Monoclinic MgRuGe2O6 from first principles

MgRuGe2O6 was modelled from MgRuPb2O6 (C2/m; itself a constructed crystal) by replacing Pb by Ge.

PBEsol: plane-wave DFT (our DFT code), gave the structure
MACE-MPA-0: machine-learned potential, relaxed for itself
r2SCAN: meta-GGA DFT (our DFT code), relaxed for itself
MVS: meta-GGA DFT (VASP), at the PBEsol geometry

Computing times, on virtual CPUs of a shared AMD EPYC server
Method | k-points | One run
PBEsol (our DFT code) | 7×7×7 | 46 s on 1 CPU
r2SCAN (our DFT code) | 7×7×7 | 37 s on 1 CPU
MVS (VASP) | 7×7×7 | not given
HSE03 (our DFT code) | 7×7×7 | 45 s on 6 CPUs
HSE06 (our DFT code) | 7×7×7 | 49 s on 6 CPUs
HSE06 (VASP) | 4×4×4 | not given
MACE-MPA-0 | n/a | under 1 s on 1 CPU
PBEsol+DMFT (w2dynamics) | 8×8×8 | not given
One run is the wall time to compute the 10-atom cell from scratch, at fixed geometry with those k-points, plus any analysis of its bands, orbitals and charges, which differs between methods. DMFT's k-points and times are for primitive cells, which can have fewer atoms, and one run covers its bands and all the iterations of its loop.

The cell's proportions changed by 38% as it relaxed. A machine-learned potential finds that this structure, once disturbed, distorts and gains at least 21 meV per atom. MVS is the meta-GGA “made very simple”, a forerunner of SCAN. The density of states is a broadened average over interpolated bands, and can be 20% or more from the value at the Fermi level itself.

The crystal is monoclinic (C2/m). Its primitive cell in extended XYZ format, in Å:
10
Lattice="5.1692 -2.5935 0.6166 5.1692 2.5935 0.6166 -2.9148 0 3.7202" pbc="T T T"
O 2.704 0 0.627
O 4.72 0 4.327
O 5.26 -1.284 2.101
O 2.164 1.284 2.853
O 2.164 -1.284 2.853
O 5.26 1.284 2.101
Mg 0 0 0
Ru 3.712 0 2.477
Ge 0.693 0 2.857
Ge 6.731 0 2.096

Property | PBEsol | MACE-MPA-0 | r2SCAN | MVS
Band gap (eV) | 0.00 | n/a | 0.16 | 0.00
Formation energy (eV/atom) | −1.448 | −1.527 | −1.556 | n/a
Volume per atom (Å³) | 10.91 | 11.26 | 10.94 | n/a
Bulk modulus (GPa) | 105 | 90 | 116 | n/a
Density of states at E_F (states/eV per atom) | 0.19 | n/a | n/a | 0.11
Shear modulus (GPa) | 58 | 33 | 64 | n/a

It has no band gap in PBEsol, and the states at the Fermi level are mainly Ru d and O p. Dynamical mean-field theory (PBEsol+DMFT in w2dynamics; U = 4.8 eV and J = 0.62 eV on Ru d; a static U of 8 eV on O p) describes the paramagnet at 600 K. Such results depend on U and J, and a gap is typically 0.6 eV off. The paramagnet is an insulator, whose states are 86% Ru d just below the gap and 6% just above. It has a gap of about 0.6 eV and no large unscreened d moment.

At 0 K, PBEsol finds it unstable, with imaginary vibration at the zone centre (down to 150i cm⁻¹).